Relaxed surfaces of AlNi3H (Pm-3m)

Miller indices refer to the conventional cell with roughly a = 3.6 Å. A slab's termination, or an adsorbate's site, needn't be the most stable one. Unless it was free, the lattice is the bulk crystal's, which may come from another functional.

A (111) slab (6 Al, 6 H and 18 Ni atoms), relaxed in r2SCAN with the first 10 atoms held:
30
Lattice="5.0575 0 0 2.5288 4.3799 0 0 0 25.336" pbc="T T F"
H 2.529 1.46 11.119
Ni 1.264 0.73 12.152
Ni 3.793 0.73 12.152
Ni 2.529 2.92 12.152
Al 5.058 2.92 12.152
H 0 0 13.184
Al 2.529 1.46 14.217
Ni 5.058 1.46 14.217
Ni 3.793 3.65 14.217
Ni 6.322 3.65 14.217
H 0 0 7.107
Al 2.529 1.46 8.018
Ni 5.058 1.404 8.067
Ni 3.744 3.678 8.067
Ni 6.371 3.678 8.067
H 5.058 2.92 8.806
Al 0 0 10.099
Ni 3.795 2.191 10.09
Ni 6.32 2.191 10.09
Ni 5.058 4.378 10.09
H 5.058 2.92 15.266
Al 0 0 16.273
Ni 3.794 2.191 16.278
Ni 6.321 2.191 16.278
Ni 5.058 4.379 16.278
H 2.529 1.46 17.453
Ni 1.229 0.71 18.288
Ni 3.829 0.71 18.288
Ni 2.529 2.961 18.288
Al 5.058 2.92 18.374

A (111) slab (12 Al, 12 H and 36 Ni atoms), relaxed in r2SCAN:
60
Lattice="5.0575 0 0 0 8.7599 0 0 0 26.3683" pbc="T T F"
H 0 8.748 7.098
Ni 1.213 0.706 8.05
Ni 3.844 0.706 8.05
Al 0 2.929 8.002
Al 2.529 7.282 8.004
Ni 2.529 2.966 8.091
Ni 1.297 5.081 8.099
Ni 3.761 5.081 8.099
Ni 0 7.349 8.052
H 2.529 1.41 8.823
H 0 5.886 8.89
Al 0 0 10.093
Ni 2.529 0.004 10.076
Ni 1.262 2.187 10.087
Ni 3.795 2.187 10.087
Ni 0 4.372 10.101
Al 2.529 4.378 10.108
Ni 1.263 6.572 10.091
Ni 3.794 6.572 10.091
H 0 2.918 11.115
H 2.529 7.3 11.106
Al 2.529 1.461 12.133
Al 0 5.839 12.141
Ni 0 1.461 12.152
Ni 1.261 3.647 12.162
Ni 3.797 3.647 12.162
Ni 2.529 5.843 12.16
Ni 1.265 8.031 12.151
Ni 3.792 8.031 12.151
H 2.529 4.382 13.185
H 0 8.758 13.183
Ni 1.268 0.733 14.206
Ni 3.79 0.733 14.206
Al 0 2.919 14.235
Ni 2.529 2.919 14.216
Ni 1.264 5.109 14.218
Ni 3.794 5.109 14.218
Ni 0 7.297 14.208
Al 2.529 7.301 14.227
H 2.529 1.461 15.253
H 0 5.84 15.263
Al 0 0.002 16.26
Ni 2.529 0.008 16.267
Ni 1.267 2.193 16.282
Ni 3.791 2.193 16.282
Ni 0 4.376 16.293
Al 2.529 4.38 16.275
Ni 1.266 6.568 16.278
Ni 3.792 6.568 16.278
H 0 2.97 17.545
H 2.529 7.253 17.478
Ni 0 1.414 18.278
Ni 1.316 3.674 18.319
Ni 3.742 3.674 18.319
Ni 2.529 5.79 18.316
Ni 1.232 8.059 18.269
Ni 3.825 8.059 18.269
Al 2.529 1.451 18.366
Al 0 5.857 18.365
H 2.529 4.392 19.27

A (100) slab (4 Al, 4 H and 12 Ni atoms), relaxed in r2SCAN with the first 10 atoms held:
20
Lattice="3.5762 0 0 0 3.5762 0 0 0 26.4967" pbc="T T F"
Al 0 0 10.566
Ni 1.788 1.788 10.566
Ni 1.788 0 12.354
Ni 0 1.788 12.354
H 1.788 1.788 12.354
Al 0 0 14.142
Ni 1.788 1.788 14.142
Ni 1.788 0 15.93
Ni 0 1.788 15.93
H 1.788 1.788 15.93
Al 0 0 7.027
Ni 1.788 1.788 7.017
Ni 1.788 0 8.769
Ni 0 1.788 8.769
H 1.788 1.788 8.804
Al 0 0 17.711
Ni 1.788 1.788 17.723
Ni 1.788 0 19.39
Ni 0 1.788 19.39
H 1.788 1.788 19.828

A (211) slab (7 Al, 7 H and 21 Ni atoms), relaxed in r2SCAN with the first 12 atoms held:
35
Lattice="5.0575 0 0 0 6.1942 0 0 0 24.1998" pbc="T T F"
Ni 1.264 4.129 10.64
Ni 3.793 4.129 10.64
Ni 0 0 11.37
Al 2.529 0 11.37
H 2.529 3.097 11.37
Ni 1.264 2.065 12.1
Ni 3.793 2.065 12.1
H 0 1.032 12.83
Al 0 4.129 12.83
Ni 2.529 4.129 12.83
Ni 1.264 0 13.56
Ni 3.793 0 13.56
Ni 2.529 0.005 7.134
Al 0 0.101 7.127
Ni 1.224 2.098 7.79
Ni 3.834 2.098 7.79
H 2.529 1.157 8.378
Ni 0 4.15 8.366
Al 2.529 4.118 8.407
Ni 1.272 6.179 9.213
Ni 3.786 6.179 9.213
Al 0 2.075 9.918
Ni 2.529 2.073 9.915
H 0 5.141 9.885
Ni 0 2.1 14.256
Al 2.529 2.084 14.259
H 2.529 5.115 14.459
Ni 1.226 4.134 15.035
Ni 3.832 4.134 15.035
Ni 2.529 0.039 15.742
Al 0 6.179 15.73
H 0 3.177 16.014
Ni 1.267 1.977 16.308
Ni 3.791 1.977 16.308
H 2.529 1.167 17.077

A (221) slab (18 Al, 18 H and 54 Ni atoms), relaxed in r2SCAN:
90
Lattice="5.0575 0 0 0 15.1725 0 0 0 24.7086" pbc="T T F"
Al 0 15.029 7.099
Ni 2.529 15.074 7.161
H 2.529 1.677 7.594
Ni 1.196 5.414 7.732
Ni 3.861 5.414 7.732
H 0 9.315 7.683
Ni 1.299 13.05 7.671
Ni 3.758 13.05 7.671
Al 0 3.349 8.194
Ni 2.529 3.335 8.229
Ni 0 10.911 8.237
Al 2.529 10.95 8.167
Ni 1.259 1.289 8.703
Ni 3.798 1.289 8.703
H 2.529 5.064 8.688
H 0 12.556 8.666
Ni 1.23 8.888 8.768
Ni 3.827 8.888 8.768
Al 0 6.796 9.348
Ni 2.529 6.747 9.368
Ni 0 14.329 9.421
Al 2.529 14.317 9.416
H 2.529 8.413 9.762
H 0 0.857 9.932
Ni 1.262 4.643 9.998
Ni 3.795 4.643 9.998
Ni 1.263 12.21 9.992
Ni 3.795 12.21 9.992
Ni 0 2.522 10.559
Al 2.529 2.526 10.559
Al 0 10.101 10.567
Ni 2.529 10.101 10.563
Ni 1.261 0.435 11.159
Ni 3.797 0.435 11.159
H 0 4.21 11.164
Ni 1.27 7.999 11.154
Ni 3.788 7.999 11.154
H 2.529 11.798 11.164
Ni 0 5.906 11.763
Al 2.529 5.906 11.752
Al 0 13.488 11.774
Ni 2.529 13.493 11.772
H 2.529 0.001 12.355
Ni 1.264 3.793 12.354
Ni 3.793 3.793 12.354
H 0 7.585 12.354
Ni 1.264 11.379 12.354
Ni 3.793 11.379 12.354
Ni 2.529 1.68 12.946
Ni 0 9.265 12.936
Al 2.529 9.271 12.934
Al 0 1.681 12.957
H 2.529 3.376 13.544
Ni 1.268 7.152 13.549
Ni 3.789 7.152 13.549
H 0 10.961 13.545
Ni 1.259 14.76 13.555
Ni 3.799 14.76 13.555
Al 0 5.06 14.15
Ni 2.529 5.065 14.149
Ni 0 12.658 14.146
Al 2.529 12.658 14.142
Ni 1.266 2.943 14.711
Ni 3.791 2.943 14.711
Ni 1.266 10.548 14.717
Ni 3.791 10.548 14.717
H 2.529 6.729 14.777
H 0 14.346 14.946
Ni 0 0.839 15.341
Al 0 8.442 15.293
Ni 2.529 8.43 15.288
Al 2.529 0.79 15.361
Ni 1.299 13.87 15.94
Ni 3.759 13.87 15.94
H 0 2.523 16.021
Ni 1.27 6.297 16.006
Ni 3.788 6.297 16.006
H 2.529 10.203 16.042
Al 2.529 4.237 16.515
Ni 0 4.251 16.48
Al 0 11.808 16.542
Ni 2.529 11.848 16.471
Ni 1.332 2.173 16.977
Ni 3.725 2.173 16.977
Ni 1.229 9.708 17.037
Ni 3.828 9.708 17.037
H 2.529 13.444 17.026
H 0 5.91 17.114
Ni 0 7.684 17.548
Al 2.529 7.729 17.61
